Relaxed surfaces of Ta5Mo4Mn (P4/mmm)

Miller indices refer to the conventional cell with roughly a = 3.2 Å, c = 16.0 Å. A slab's termination, or an adsorbate's site, needn't be the most stable one. Unless it was free, the lattice is the bulk crystal's, which may come from another functional.

A (105) slab (5 Mn, 20 Mo and 25 Ta atoms), relaxed in r2SCAN:
50
Lattice="3.1835 0 0 0 22.5412 0 0 0 24.0533" pbc="T T F"
Mo 1.592 0.143 7.547
Mo 1.592 8.968 7.527
Ta 0 11.256 7.532
Mo 1.592 13.542 7.465
Ta 0 15.831 7.512
Mo 1.592 18.131 7.47
Ta 0 20.437 7.558
Ta 0 2.338 7.718
Ta 0 6.608 7.663
Mn 1.592 4.415 7.864
Mo 1.592 11.282 9.729
Ta 0 13.556 9.716
Mo 1.592 15.835 9.694
Ta 0 18.132 9.71
Mo 1.592 20.406 9.744
Ta 0 0.108 9.839
Ta 0 4.415 9.843
Mo 1.592 6.733 9.802
Ta 0 9.005 9.758
Mn 1.592 2.226 9.85
Mn 1.592 0.03 12.027
Ta 0 2.192 12.036
Ta 0 11.301 12.027
Mo 1.592 13.572 12.001
Ta 0 15.859 11.985
Mo 1.592 18.137 11.97
Ta 0 20.41 12.017
Mo 1.592 4.465 12.084
Ta 0 6.743 12.068
Mo 1.592 9.03 12.052
Ta 0 18.187 14.211
Mn 1.592 20.376 14.203
Ta 0 22.494 14.214
Mo 1.592 2.196 14.309
Ta 0 4.47 14.343
Ta 0 9.046 14.337
Mo 1.592 11.32 14.324
Ta 0 13.597 14.295
Mo 1.592 15.869 14.252
Mo 1.592 6.767 14.36
Mn 1.592 18.187 16.189
Ta 0 20.264 16.336
Ta 0 15.994 16.39
Ta 0 2.165 16.495
Ta 0 6.771 16.541
Ta 0 11.346 16.521
Mo 1.592 13.634 16.526
Mo 1.592 22.459 16.507
Mo 1.592 4.471 16.584
Mo 1.592 9.059 16.589

A (110) slab (5 Mn, 20 Mo and 25 Ta atoms), relaxed in r2SCAN:
50
Lattice="4.5022 0 0 0 15.9605 0 0 0 23.9043" pbc="T T F"
Mo 0 1.611 7.401
Mo 0 14.349 7.401
Ta 2.251 0 7.456
Ta 2.251 3.245 7.477
Mo 0 4.848 7.455
Mo 0 11.113 7.455
Ta 2.251 12.715 7.477
Ta 2.251 6.487 7.614
Ta 2.251 9.474 7.614
Mn 0 7.98 7.779
Ta 0 0 9.663
Mo 2.251 1.612 9.657
Ta 0 3.234 9.672
Mo 2.251 4.841 9.692
Mo 2.251 11.119 9.692
Ta 0 12.727 9.672
Mo 2.251 14.348 9.657
Ta 0 6.465 9.752
Mn 2.251 7.98 9.758
Ta 0 9.495 9.752
Ta 2.251 0 11.952
Mo 0 1.606 11.952
Ta 2.251 3.223 11.952
Mo 0 4.831 11.952
Ta 2.251 6.466 11.952
Mn 0 7.98 11.952
Ta 2.251 9.495 11.952
Mo 0 11.13 11.952
Ta 2.251 12.737 11.952
Mo 0 14.354 11.952
Mn 2.251 7.98 14.146
Ta 0 0 14.242
Mo 2.251 1.612 14.248
Ta 0 3.234 14.232
Mo 2.251 4.841 14.212
Ta 0 6.465 14.152
Ta 0 9.495 14.152
Mo 2.251 11.119 14.212
Ta 0 12.727 14.232
Mo 2.251 14.348 14.248
Mn 0 7.98 16.125
Ta 2.251 6.487 16.29
Ta 2.251 9.474 16.29
Ta 2.251 0 16.449
Ta 2.251 3.245 16.427
Mo 0 4.848 16.449
Mo 0 11.113 16.449
Ta 2.251 12.715 16.427
Mo 0 1.611 16.504
Mo 0 14.349 16.504

A (104) slab (10 Mn, 40 Mo and 50 Ta atoms), relaxed in r2SCAN:
100
Lattice="3.1835 0 0 0 40.8359 0 0 0 27.3426" pbc="T T F"
Mn 1.592 4.886 7.848
Ta 0 2.996 7.945
Mo 1.592 0.783 8.02
Mo 1.592 21.266 8.072
Ta 0 23.366 8.121
Ta 0 19.014 8.295
Ta 0 39.432 8.298
Mo 1.592 16.758 8.444
Mo 1.592 37.177 8.457
Ta 0 14.518 8.723
Ta 0 34.932 8.743
Mo 1.592 12.257 8.894
Mo 1.592 32.679 8.903
Ta 0 10.015 9.165
Ta 0 30.447 9.173
Mo 1.592 7.783 9.334
Mo 1.592 28.208 9.348
Ta 0 5.419 9.676
Ta 0 25.926 9.699
Mn 1.592 23.62 10.035
Mn 1.592 3.173 10.054
Ta 0 1.063 10.303
Ta 0 21.447 10.359
Mo 1.592 19.23 10.486
Mo 1.592 39.663 10.484
Ta 0 16.998 10.694
Ta 0 37.418 10.715
Mo 1.592 14.73 10.911
Mo 1.592 35.159 10.924
Ta 0 12.486 11.15
Ta 0 32.912 11.169
Mo 1.592 10.238 11.371
Mo 1.592 30.666 11.379
Ta 0 7.988 11.606
Ta 0 28.419 11.612
Mo 1.592 26.151 11.843
Mo 1.592 5.735 11.891
Ta 0 3.458 12.155
Ta 0 23.862 12.169
Mn 1.592 1.269 12.453
Mn 1.592 21.671 12.468
Ta 0 39.938 12.747
Ta 0 19.491 12.769
Mo 1.592 17.239 12.958
Mo 1.592 37.671 12.97
Ta 0 14.992 13.205
Ta 0 35.416 13.225
Mo 1.592 12.733 13.441
Mo 1.592 33.159 13.445
Ta 0 10.491 13.671
Ta 0 30.909 13.671
Mo 1.592 8.249 13.901
Mo 1.592 28.658 13.898
Ta 0 5.99 14.138
Ta 0 26.402 14.117
Mo 1.592 3.742 14.384
Mo 1.592 24.146 14.372
Ta 0 1.49 14.574
Ta 0 21.879 14.596
Mn 1.592 19.712 14.889
Mn 1.592 40.146 14.874
Ta 0 17.523 15.188
Ta 0 37.955 15.173
Mo 1.592 15.247 15.452
Mo 1.592 35.666 15.5
Ta 0 12.993 15.736
Ta 0 33.398 15.731
Mo 1.592 10.743 15.972
Mo 1.592 31.151 15.964
Ta 0 8.496 16.192
Ta 0 28.905 16.173
Mo 1.592 6.251 16.431
Mo 1.592 26.658 16.419
Ta 0 3.983 16.648
Ta 0 24.399 16.627
Mo 1.592 1.752 16.856
Mo 1.592 22.154 16.858
Ta 0 19.918 17.039
Ta 0 40.37 16.983
Mn 1.592 17.808 17.289
Mn 1.592 38.197 17.308
Ta 0 35.891 17.644
Ta 0 15.563 17.667
Mo 1.592 13.198 18.008
Mo 1.592 33.609 17.995
Ta 0 10.966 18.178
Ta 0 31.37 18.169
Mo 1.592 8.724 18.448
Mo 1.592 29.138 18.439
Ta 0 6.463 18.619
Ta 0 26.885 18.6
Mo 1.592 4.223 18.899
Mo 1.592 24.641 18.885
Ta 0 1.968 19.047
Ta 0 22.385 19.044
Ta 0 38.451 19.222
Mo 1.592 20.198 19.322
Mo 1.592 40.551 19.271
Ta 0 17.985 19.397
Mn 1.592 16.095 19.495

A (106) slab (10 Mn, 40 Mo and 50 Ta atoms), relaxed in r2SCAN:
100
Lattice="3.1835 0 0 0 49.783 0 0 0 25.1064" pbc="T T F"
Ta 0 31.231 7.737
Mn 1.592 4.029 7.808
Ta 0 5.962 7.814
Mo 1.592 8.321 7.88
Mo 1.592 33.352 7.858
Ta 0 10.564 8.07
Ta 0 35.659 8.143
Mo 1.592 12.844 8.197
Mo 1.592 37.904 8.31
Ta 0 15.12 8.423
Mo 1.592 17.4 8.574
Ta 0 40.14 8.611
Ta 0 19.674 8.831
Mo 1.592 42.393 8.763
Mo 1.592 21.914 9.009
Ta 0 44.637 9.042
Mo 1.592 46.89 9.196
Ta 0 24.075 9.344
Ta 0 49.068 9.52
Ta 0 28.281 9.624
Ta 0 3.536 9.71
Mn 1.592 26.132 9.657
Mo 1.592 30.768 9.75
Mn 1.592 1.297 9.801
Mo 1.592 5.878 9.988
Ta 0 8.148 10.12
Ta 0 33.113 10.086
Mo 1.592 10.406 10.267
Mo 1.592 35.407 10.307
Ta 0 12.678 10.439
Mo 1.592 14.941 10.607
Ta 0 37.664 10.57
Ta 0 17.22 10.807
Mo 1.592 39.928 10.796
Mo 1.592 19.469 11.018
Ta 0 42.183 11.027
Mo 1.592 44.438 11.214
Ta 0 21.69 11.272
Mn 1.592 23.797 11.471
Ta 0 46.682 11.452
Ta 0 25.966 11.635
Mn 1.592 48.785 11.653
Ta 0 1.178 11.803
Mo 1.592 28.271 11.789
Mo 1.592 3.437 12.028
Ta 0 30.545 12.02
Ta 0 5.683 12.212
Mo 1.592 32.827 12.289
Mo 1.592 7.967 12.398
Ta 0 10.234 12.553
Ta 0 35.125 12.553
Mo 1.592 12.5 12.709
Mo 1.592 37.424 12.817
Ta 0 14.784 12.895
Mo 1.592 17.031 13.078
Ta 0 39.705 13.086
Ta 0 19.29 13.303
Mo 1.592 41.98 13.318
Mn 1.592 21.465 13.454
Ta 0 44.284 13.472
Mn 1.592 46.454 13.635
Ta 0 23.568 13.655
Ta 0 48.561 13.834
Mo 1.592 25.812 13.892
Mo 1.592 0.999 14.088
Ta 0 28.068 14.08
Ta 0 3.248 14.299
Mo 1.592 30.323 14.311
Mo 1.592 5.526 14.499
Ta 0 32.587 14.536
Ta 0 7.79 14.668
Mo 1.592 10.062 14.839
Mo 1.592 34.843 14.799
Ta 0 12.32 14.986
Ta 0 37.137 15.02
Mo 1.592 14.589 15.118
Mn 1.592 19.17 15.306
Ta 0 16.932 15.397
Mo 1.592 39.482 15.357
Mn 1.592 44.119 15.449
Ta 0 41.97 15.482
Ta 0 21.183 15.587
Ta 0 46.176 15.763
Mo 1.592 23.36 15.91
Ta 0 25.613 16.065
Mo 1.592 48.337 16.097
Ta 0 0.793 16.276
Mo 1.592 27.858 16.343
Mo 1.592 3.068 16.533
Ta 0 30.111 16.495
Ta 0 5.347 16.684
Mo 1.592 32.346 16.796
Mo 1.592 7.624 16.909
Ta 0 9.904 17.036
Ta 0 34.591 16.964
Mo 1.592 12.147 17.227
Mo 1.592 36.899 17.249
Ta 0 14.506 17.292
Mn 1.592 16.439 17.298
Ta 0 39.019 17.369

A (104) slab (5 Mn, 20 Mo and 25 Ta atoms), relaxed in r2SCAN with the first 18 atoms held:
50
Lattice="3.1835 0 0 0 20.4179 0 0 0 27.0333" pbc="T T F"
Ta 0 9.935 11.335
Mo 1.592 7.682 11.573
Ta 0 5.424 11.808
Mn 1.592 3.26 12.118
Ta 0 1.095 12.427
Mo 1.592 19.256 12.662
Ta 0 17.002 12.901
Mo 1.592 14.736 13.129
Ta 0 12.476 13.362
Mo 1.592 10.216 13.595
Ta 0 7.95 13.823
Mo 1.592 5.696 14.062
Ta 0 3.439 14.297
Mn 1.592 1.274 14.606
Ta 0 19.528 14.916
Mo 1.592 17.27 15.151
Ta 0 15.017 15.389
Mo 1.592 12.751 15.617
Mo 1.592 2.831 7.724
Ta 0 4.927 7.76
Ta 0 0.571 7.966
Mo 1.592 18.74 8.134
Ta 0 16.497 8.428
Mo 1.592 14.232 8.61
Ta 0 11.982 8.896
Mo 1.592 9.736 9.066
Ta 0 7.473 9.39
Mn 1.592 5.193 9.684
Ta 0 3.019 10.006
Mo 1.592 0.803 10.156
Ta 0 18.995 10.388
Mo 1.592 16.729 10.61
Ta 0 14.475 10.854
Mo 1.592 12.21 11.084
Ta 0 10.481 15.857
Mo 1.592 8.222 16.112
Ta 0 5.962 16.325
Mo 1.592 3.725 16.563
Ta 0 1.498 16.757
Mn 1.592 19.805 17.011
Ta 0 17.558 17.377
Mo 1.592 15.198 17.675
Ta 0 12.973 17.817
Mo 1.592 10.725 18.101
Ta 0 8.457 18.288
Mo 1.592 6.219 18.583
Ta 0 3.966 18.754
Mo 1.592 1.78 19.04
Ta 0 19.978 19.113
Mn 1.592 18.088 19.211

A (106) slab (5 Mn, 20 Mo and 25 Ta atoms), relaxed in r2SCAN with the first 19 atoms held:
50
Lattice="3.1835 0 0 0 24.8915 0 0 0 24.9766" pbc="T T F"
Mo 1.592 14.938 10.735
Ta 0 17.204 10.965
Mo 1.592 19.46 11.182
Ta 0 21.718 11.403
Mn 1.592 23.901 11.533
Ta 0 1.192 11.662
Mo 1.592 3.451 11.883
Ta 0 5.707 12.1
Mo 1.592 7.973 12.33
Ta 0 10.234 12.553
Mo 1.592 12.495 12.777
Ta 0 14.761 13.006
Mo 1.592 17.017 13.223
Ta 0 19.275 13.444
Mn 1.592 21.458 13.574
Ta 0 23.641 13.704
Mo 1.592 1.008 13.924
Ta 0 3.264 14.141
Mo 1.592 5.53 14.371
Mn 1.592 4.096 7.68
Ta 0 6.03 7.729
Mo 1.592 8.409 7.834
Ta 0 10.653 8.078
Mo 1.592 12.917 8.247
Ta 0 15.165 8.546
Mo 1.592 17.417 8.707
Ta 0 19.669 9.007
Mo 1.592 21.92 9.151
Ta 0 24.123 9.441
Ta 0 3.563 9.574
Mn 1.592 1.286 9.667
Mo 1.592 5.918 9.886
Ta 0 8.196 10.061
Mo 1.592 10.449 10.272
Ta 0 12.702 10.509
Ta 0 7.767 14.599
Mo 1.592 9.997 14.832
Ta 0 12.258 15.009
Mo 1.592 14.57 15.302
Ta 0 17 15.44
Mn 1.592 19.139 15.412
Ta 0 21.25 15.662
Mo 1.592 23.437 15.953
Ta 0 0.794 16.107
Mo 1.592 3.047 16.384
Ta 0 5.304 16.572
Mo 1.592 7.533 16.862
Ta 0 9.765 17.024
Mo 1.592 12.049 17.267
Ta 0 14.161 17.336

A (221) slab (10 Mn, 40 Mo and 50 Ta atoms), relaxed in r2SCAN with the first 38 atoms held:
100
Lattice="4.5022 0 0 2.2511 32.0002 0 0 0 26.0137" pbc="T T F"
Mn 4.502 23.723 10.924
Ta 2.251 25.218 11.029
Mo 4.502 26.832 11.143
Ta 2.251 28.441 11.256
Mo 4.502 30.066 11.371
Ta 2.251 31.683 11.485
Mo 2.251 1.3 11.599
Ta 4.502 2.926 11.714
Mo 2.251 4.534 11.827
Ta 4.502 6.148 11.941
Mn 2.251 7.644 12.046
Ta 4.502 9.139 12.152
Mo 2.251 10.753 12.266
Ta 4.502 12.362 12.379
Mo 2.251 13.987 12.494
Ta 4.502 15.604 12.608
Mo 2.251 17.221 12.722
Ta 4.502 18.847 12.837
Mo 2.251 20.455 12.95
Ta 4.502 22.069 13.064
Mn 2.251 23.565 13.169
Ta 4.502 25.06 13.275
Mo 2.251 26.674 13.388
Ta 4.502 28.283 13.502
Mo 2.251 29.908 13.617
Ta 4.502 31.525 13.731
Mo 4.502 1.142 13.845
Ta 2.251 2.767 13.959
Mo 4.502 4.376 14.073
Ta 2.251 5.99 14.187
Mn 4.502 7.485 14.292
Ta 2.251 8.981 14.397
Mo 4.502 10.595 14.511
Ta 2.251 12.203 14.625
Mo 4.502 13.829 14.739
Ta 2.251 15.446 14.853
Mo 4.502 17.063 14.967
Ta 2.251 18.688 15.082
Ta 4.502 6.652 7.751
Ta 4.502 9.528 7.831
Mo 2.251 11.131 7.773
Mn 2.251 8.023 7.927
Ta 4.502 12.726 7.923
Mo 2.251 14.338 7.958
Ta 4.502 15.938 8.129
Mo 2.251 17.543 8.185
Ta 4.502 19.158 8.375
Mo 2.251 20.759 8.452
Ta 4.502 22.38 8.711
Ta 4.502 25.364 8.916
Mo 2.251 27.011 8.897
Mn 2.251 23.853 8.966
Ta 4.502 28.6 9.068
Mo 2.251 30.222 9.112
Mo 4.502 1.437 9.35
Ta 4.502 31.816 9.288
Ta 2.251 3.029 9.505
Mo 4.502 4.645 9.571
Ta 2.251 6.252 9.704
Mn 4.502 7.803 9.844
Ta 2.251 9.315 9.969
Mo 4.502 10.946 10.021
Ta 2.251 12.547 10.112
Mo 4.502 14.164 10.213
Ta 2.251 15.774 10.331
Mo 4.502 17.383 10.439
Ta 2.251 19.001 10.563
Mo 4.502 20.603 10.689
Ta 2.251 22.211 10.849
Mo 4.502 20.282 15.199
Ta 2.251 21.899 15.261
Mn 4.502 23.403 15.361
Ta 2.251 24.908 15.471
Mo 4.502 26.515 15.643
Ta 2.251 28.115 15.773
Mo 4.502 29.73 15.899
Ta 2.251 31.336 16.003
Mo 2.251 0.954 16.122
Ta 4.502 2.571 16.192
Ta 4.502 5.858 16.348
Mn 2.251 7.354 16.269
Mo 2.251 4.228 16.451
Ta 4.502 8.854 16.504
Mo 2.251 10.486 16.758
Ta 4.502 12.078 16.815
Mo 2.251 13.694 16.999
Ta 4.502 15.296 17.051
Mo 2.251 16.894 17.226
Ta 4.502 18.52 17.275
Mn 2.251 23.258 17.341
Mo 2.251 20.115 17.429
Ta 4.502 21.756 17.397
Ta 4.502 24.721 17.609
Mo 2.251 26.332 17.883
Ta 4.502 27.918 17.962
Mo 2.251 29.537 18.147
Ta 4.502 31.11 18.209
Mo 4.502 0.747 18.334
Ta 2.251 2.268 18.391
Mo 4.502 3.842 18.364

A (221) slab (10 Mn, 40 Mo and 50 Ta atoms), relaxed in r2SCAN with the first 38 atoms held:
100
Lattice="4.5022 0 0 2.2511 32.0002 0 0 0 26.0129" pbc="T T F"
Mo 4.502 20.614 10.932
Ta 2.251 22.228 11.046
Mn 4.502 23.723 11.151
Ta 2.251 25.218 11.256
Mo 4.502 26.832 11.37
Ta 2.251 28.441 11.484
Mo 4.502 30.066 11.598
Ta 2.251 31.683 11.712
Mo 2.251 1.3 11.826
Ta 4.502 2.926 11.941
Mo 2.251 4.534 12.054
Ta 4.502 6.148 12.168
Mn 2.251 7.644 12.274
Ta 4.502 9.139 12.379
Mo 2.251 10.753 12.493
Ta 4.502 12.362 12.606
Mo 2.251 13.987 12.721
Ta 4.502 15.604 12.835
Mo 2.251 17.221 12.949
Ta 4.502 18.847 13.064
Mo 2.251 20.455 13.177
Ta 4.502 22.069 13.291
Mn 2.251 23.565 13.396
Ta 4.502 25.06 13.502
Mo 2.251 26.674 13.616
Ta 4.502 28.283 13.729
Mo 2.251 29.908 13.844
Ta 4.502 31.525 13.958
Mo 4.502 1.142 14.072
Ta 2.251 2.767 14.187
Mo 4.502 4.376 14.3
Ta 2.251 5.99 14.414
Mn 4.502 7.485 14.519
Ta 2.251 8.981 14.625
Mo 4.502 10.595 14.738
Ta 2.251 12.203 14.852
Mo 4.502 13.829 14.967
Ta 2.251 15.446 15.081
Ta 4.502 3.437 7.64
Mo 2.251 4.956 7.635
Ta 4.502 6.53 7.857
Ta 4.502 9.494 8.049
Mo 2.251 11.116 8.003
Mn 2.251 8.008 8.108
Ta 4.502 12.713 8.146
Mo 2.251 14.345 8.189
Ta 4.502 15.937 8.357
Mo 2.251 17.545 8.416
Ta 4.502 19.164 8.61
Mo 2.251 20.756 8.679
Ta 4.502 22.384 8.934
Ta 4.502 25.368 9.138
Mo 2.251 27.001 9.124
Mn 2.251 23.863 9.181
Ta 4.502 28.583 9.297
Mo 2.251 30.232 9.348
Mo 4.502 1.435 9.55
Ta 4.502 31.811 9.503
Ta 2.251 3.042 9.643
Mo 4.502 4.696 9.826
Ta 2.251 6.311 9.975
Mn 4.502 7.818 10.082
Ta 2.251 9.327 10.187
Mo 4.502 10.947 10.244
Ta 2.251 12.549 10.337
Mo 4.502 14.164 10.438
Ta 2.251 15.777 10.56
Mo 4.502 17.387 10.668
Ta 2.251 19.006 10.797
Mo 4.502 17.05 15.224
Ta 2.251 18.668 15.333
Mo 4.502 20.27 15.429
Ta 2.251 21.887 15.486
Mn 4.502 23.396 15.588
Ta 2.251 24.897 15.7
Mo 4.502 26.508 15.868
Ta 2.251 28.104 15.999
Mo 4.502 29.727 16.122
Ta 2.251 31.34 16.193
Ta 4.502 2.639 16.409
Mo 2.251 0.995 16.463
Ta 4.502 5.858 16.532
Mn 2.251 7.367 16.489
Mo 2.251 4.218 16.552
Ta 4.502 8.843 16.741
Mo 2.251 10.464 16.988
Ta 4.502 12.058 17.043
Mo 2.251 13.673 17.228
Ta 4.502 15.276 17.287
Mo 2.251 16.875 17.471
Ta 4.502 18.504 17.521
Ta 4.502 21.733 17.626
Mn 2.251 23.235 17.568
Mo 2.251 20.101 17.665
Ta 4.502 24.694 17.835
Mo 2.251 26.305 18.106
Ta 4.502 27.874 18.192
Mo 2.251 29.531 18.331
Mo 4.502 0.627 18.362
Ta 4.502 31.038 18.399

A (213) slab (8 Mn, 32 Mo and 40 Ta atoms), relaxed in r2SCAN:
80
Lattice="7.1185 0 0 -1.4237 16.5221 0 0 0 25.6663" pbc="T T F"
Mo 4.972 6.313 7.674
Ta 4.387 14.425 7.671
Mo -0.694 16.167 7.818
Ta -0.087 8.108 8.042
Ta 2.824 1.348 8.111
Mo 4.924 3.211 8.345
Mn 2.195 9.714 8.439
Ta 4.233 11.265 8.519
Mo -0.755 13.064 8.534
Ta -0.061 4.981 8.578
Mo 2.099 6.683 8.795
Ta 1.391 14.825 8.812
Mo 5.011 0.07 9.041
Ta 4.243 8.437 9.209
Ta -0.001 1.844 9.33
Mo 2.113 3.58 9.555
Mn -0.769 10.086 9.554
Ta 1.388 11.709 9.683
Ta 4.254 5.331 9.933
Mo 3.571 13.476 9.906
Ta 5.725 15.249 10.206
Mo 6.414 7.067 10.263
Mo 2.154 0.472 10.45
Ta 1.439 8.849 10.577
Ta 4.269 2.209 10.725
Mn 3.574 10.486 10.839
Mo 6.406 3.944 11.008
Ta 5.705 12.114 11.069
Ta 1.415 5.69 11.31
Mo 0.726 13.861 11.269
Mo 3.541 7.432 11.625
Ta 2.855 15.602 11.571
Mo 6.407 0.841 11.854
Ta 5.682 9.191 11.926
Ta 1.421 2.575 12.131
Mn 0.713 10.847 12.15
Mo 3.547 4.3 12.422
Ta 2.843 12.47 12.389
Ta 5.681 6.058 12.712
Mo 4.986 14.236 12.654
Mo 0.709 7.807 13.012
Ta 0.014 15.985 12.954
Mo 3.572 1.221 13.244
Ta 2.852 9.572 13.277
Ta 5.698 2.946 13.535
Mn 4.981 11.196 13.516
Ta 0.013 12.851 13.74
Mo 0.711 4.679 13.812
Mo 2.154 14.61 14.041
Ta 2.84 6.441 14.095
Mo 4.968 8.182 14.397
Ta 4.28 16.353 14.356
Ta -0.01 9.928 14.598
Mo 0.713 1.577 14.659
Mn 2.121 11.556 14.828
Ta 2.849 3.311 14.941
Ta 4.256 13.194 15.09
Mo 4.964 5.048 15.216
Mo -0.719 14.975 15.403
Ta -0.03 6.794 15.46
Ta 2.864 0.19 15.733
Mo 2.124 8.567 15.761
Ta 4.307 10.334 15.983
Mo 5.006 1.94 16.111
Mn -0.655 11.957 16.112
Ta 0.001 3.676 16.336
Ta 1.452 13.606 16.457
Mo 2.108 5.451 16.626
Ta 4.303 7.217 16.854
Mo 3.596 15.359 16.871
Ta 0.061 0.539 17.088
Mo -0.669 8.979 17.133
Ta 1.461 10.777 17.147
Mn 3.499 12.328 17.227
Mo 2.195 2.309 17.322
Ta 4.295 4.173 17.555
Ta 5.782 13.934 17.624
Mo 6.389 5.876 17.848
Ta 1.308 7.617 17.995
Mo 0.722 15.73 17.992

A (119) slab (8 Mn, 32 Mo and 40 Ta atoms), relaxed in r2SCAN with the first 31 atoms held:
80
Lattice="4.5022 0 0 2.2511 25.7913 0 0 0 25.8289" pbc="T T F"
Mo 2.251 12.41 10.837
Ta 2.251 9.634 10.95
Mo 2.251 6.867 11.076
Ta 2.251 4.098 11.198
Mn 2.251 1.402 11.414
Ta 4.502 24.497 11.629
Mo 4.502 21.728 11.751
Ta 4.502 18.961 11.878
Mo 4.502 16.185 11.991
Ta 4.502 13.413 12.11
Mo 4.502 10.642 12.23
Ta 4.502 7.865 12.343
Mo 4.502 5.099 12.469
Ta 4.502 2.33 12.591
Mn 2.251 25.425 12.807
Ta 2.251 22.729 13.022
Mo 2.251 19.959 13.144
Ta 2.251 17.193 13.271
Mo 2.251 14.417 13.384
Ta 2.251 11.645 13.503
Mo 2.251 8.874 13.623
Ta 2.251 6.097 13.736
Mo 2.251 3.331 13.862
Ta 2.251 0.561 13.984
Mn 4.502 23.657 14.2
Ta 4.502 20.961 14.415
Mo 4.502 18.191 14.537
Ta 4.502 15.425 14.664
Mo 4.502 12.648 14.777
Ta 4.502 9.877 14.896
Mo 4.502 7.105 15.016
Mo 4.502 1.248 7.686
Ta 4.503 3.857 7.76
Mo 2.251 21.486 7.932
Ta 2.251 24.211 7.86
Ta 2.251 18.682 8.09
Mo 2.251 15.951 8.177
Ta 2.251 13.112 8.341
Mo 2.251 10.389 8.435
Ta 2.251 7.457 8.606
Mn 2.251 4.76 8.824
Ta 2.251 2.194 8.87
Mo 4.502 25.267 8.93
Ta 4.502 22.527 9.075
Mo 4.502 19.756 9.159
Ta 4.502 16.978 9.315
Mo 4.502 14.199 9.402
Ta 4.502 11.421 9.569
Mo 4.502 8.644 9.652
Ta 4.502 5.846 9.802
Mn 4.502 3.127 10.045
Ta 4.502 0.46 10.231
Mo 2.251 23.509 10.344
Ta 2.251 20.748 10.47
Mo 2.251 17.976 10.572
Ta 2.251 15.199 10.703
Ta 4.502 4.319 15.14
Mo 4.502 1.55 15.268
Ta 2.251 24.596 15.389
Mn 2.251 21.922 15.588
Ta 2.251 19.241 15.749
Ta 2.251 13.618 16.031
Mo 2.251 16.405 16.084
Mo 2.251 10.859 16.196
Ta 2.251 8.097 16.288
Mo 2.251 5.315 16.443
Ta 2.251 2.547 16.53
Mo 4.502 25.583 16.681
Ta 4.502 22.857 16.761
Mn 4.502 20.274 16.898
Ta 4.502 17.6 17.104
Mo 4.502 14.711 17.164
Ta 4.502 11.929 17.265
Mo 4.502 9.127 17.438
Ta 4.502 6.396 17.495
Mo 4.502 3.577 17.681
Ta 4.502 0.854 17.751
Mn 2.251 18.532 17.95
Ta 2.251 21.213 17.915
Mo 2.251 23.858 17.937

A (310) slab (11 Mn, 44 Mo and 55 Ta atoms), relaxed in r2SCAN:
110
Lattice="10.0671 0 0 0 15.9605 0 0 0 24.9671" pbc="T T F"
Ta 6.182 0 7.573
Mo 1.041 1.65 7.576
Ta 6.119 3.232 7.584
Mo 0.811 4.91 7.606
Mo 0.811 11.05 7.606
Ta 6.119 12.728 7.584
Mo 1.041 14.311 7.576
Ta 6.134 6.504 7.735
Ta 6.134 9.457 7.735
Mn 1.147 7.98 7.854
Ta 2.959 0 8.373
Mo 8.046 1.629 8.364
Ta 2.921 3.243 8.403
Mo 8.069 4.831 8.405
Mo 8.069 11.129 8.405
Ta 2.921 12.717 8.403
Mo 8.046 14.331 8.364
Ta 2.934 6.488 8.521
Ta 2.934 9.473 8.521
Mn 7.857 7.98 8.671
Ta 0.016 0 9.408
Mo 5.047 1.617 9.367
Mo 5.034 4.838 9.404
Mo 5.034 11.122 9.404
Mo 5.047 14.343 9.367
Ta 10.062 3.232 9.454
Ta 10.049 6.481 9.521
Mn 5.035 7.98 9.517
Ta 10.049 9.48 9.521
Ta 10.062 12.728 9.454
Mo 2.024 1.613 10.435
Mo 2.003 4.844 10.443
Mo 2.003 11.116 10.443
Mo 2.024 14.347 10.435
Ta 7.054 0 10.47
Ta 7.045 3.231 10.474
Mn 2.037 7.98 10.521
Ta 7.045 12.73 10.474
Ta 7.046 6.466 10.556
Ta 7.046 9.494 10.556
Ta 4.024 0 11.45
Mo 9.053 1.605 11.469
Ta 4.021 3.232 11.454
Mo 9.054 4.837 11.495
Ta 4.021 6.463 11.473
Mn 9.056 7.98 11.547
Ta 4.021 9.497 11.473
Mo 9.054 11.123 11.495
Ta 4.021 12.728 11.454
Mo 9.053 14.356 11.469
Ta 1.007 0 12.484
Mo 6.04 1.605 12.484
Ta 1.007 3.225 12.484
Mo 6.04 4.829 12.484
Ta 1.007 6.467 12.484
Mn 6.04 7.98 12.484
Ta 1.007 9.493 12.484
Mo 6.04 11.131 12.484
Ta 1.007 12.736 12.484
Mo 6.04 14.355 12.484
Mn 3.024 7.98 13.421
Ta 8.057 0 13.517
Mo 3.027 1.605 13.499
Ta 8.06 3.232 13.513
Mo 3.027 4.837 13.472
Ta 8.06 6.463 13.494
Ta 8.06 9.497 13.494
Mo 3.027 11.123 13.472
Ta 8.06 12.728 13.513
Mo 3.027 14.356 13.499
Ta 5.034 6.466 14.411
Mn 10.044 7.98 14.446
Ta 5.034 9.494 14.411
Ta 5.026 0 14.497
Mo 10.056 1.613 14.532
Ta 5.035 3.231 14.493
Mo 0.01 4.844 14.524
Mo 0.01 11.116 14.524
Ta 5.035 12.73 14.493
Mo 10.056 14.347 14.532
Ta 2.031 6.481 15.446
Ta 2.031 9.48 15.446
Ta 2.018 3.232 15.513
Mn 7.046 7.98 15.45
Ta 2.018 12.728 15.513
Ta 1.998 0 15.559
Mo 7.033 1.617 15.6
Mo 7.046 4.838 15.564
Mo 7.046 11.122 15.564
Mo 7.033 14.343 15.6
Mn 4.223 7.98 16.296
Ta 9.146 6.488 16.447
Ta 9.146 9.473 16.447
Ta 9.122 0 16.594
Mo 4.035 1.629 16.604
Ta 9.159 3.243 16.564
Mo 4.012 4.831 16.562
Mo 4.012 11.129 16.562
Ta 9.159 12.717 16.564
Mo 4.035 14.331 16.604
Mn 0.867 7.98 17.113
Ta 5.946 6.504 17.233
Ta 5.946 9.457 17.233
Ta 5.899 0 17.394
Mo 0.973 1.65 17.391
Ta 5.962 3.232 17.384
Mo 1.203 4.91 17.361
Mo 1.203 11.05 17.361
Ta 5.962 12.728 17.384
Mo 0.973 14.311 17.391
